Relaxed crystal structures

Pb2InI5 (I4/mcm), relaxed in r2SCAN+rVV10:
{"group": "I4/mcm", "cell": {"a": 8.856, "c": 15.09}, "sites": [["Pb", "8h", 0.1605, 0.6605, 0], ["In", "4a", 0, 0, 0.25], ["I", "4c", 0, 0, 0], ["I", "16l", 0.1565, 0.6565, 0.3575]]}

Li4InI5 (I4/m), relaxed in r2SCAN+rVV10:
{"group": "I4/m", "cell": {"a": 9.711, "c": 6.39}, "sites": [["In", "2a", 0, 0, 0], ["Li", "8h", 0.1988, 0.3915, 0], ["I", "2b", 0, 0, 0.5], ["I", "8h", 0.3229, 0.1157, 0]]}

Li3PbI5 (Cm), relaxed in r2SCAN+rVV10:
{"group": "Im", "cell": {"a": 9.68, "b": 6.28, "c": 9.659, "beta": 90.95}, "sites": [["Pb", "2a", 0, 0, 0], ["Li", "2a", 0.196, 0, 0.3893], ["Li", "2a", 0.6062, 0, 0.1876], ["Li", "2a", 0.3843, 0, 0.8228], ["I", "2a", 0.4929, 0, 0.4883], ["I", "2a", 0.3065, 0, 0.109], ["I", "2a", 0.8959, 0, 0.3085], ["I", "2a", 0.6788, 0, 0.8995], ["I", "2a", 0.1187, 0, 0.6897]]}

PbAlI5 (P4/n), relaxed in r2SCAN+rVV10:
{"group": "P4/n", "origin": 2, "cell": {"a": 9.659, "c": 6.299}, "sites": [["Pb", "2c", 0.25, 0.25, 0.3502], ["Al", "2b", 0.25, 0.75, 0.5], ["I", "2c", 0.25, 0.25, 0.8266], ["I", "8g", 0.3553, 0.5664, 0.2565]]}

PbBI5 (P4/n), relaxed in r2SCAN+rVV10:
{"group": "P4/n", "origin": 2, "cell": {"a": 9.345, "c": 6.319}, "sites": [["Pb", "2c", 0.25, 0.25, 0.4135], ["B", "2b", 0.25, 0.75, 0.5], ["I", "2c", 0.25, 0.25, 0.8922], ["I", "8g", 0.336, 0.5783, 0.2844]]}

InGeI5 (P4/n), relaxed in r2SCAN+rVV10:
{"group": "P4/n", "origin": 2, "cell": {"a": 9.576, "c": 6.172}, "sites": [["Ge", "2c", 0.25, 0.25, 0.3221], ["In", "2b", 0.25, 0.75, 0.5], ["I", "2c", 0.25, 0.25, 0.746], ["I", "8g", 0.3575, 0.5449, 0.2373]]}
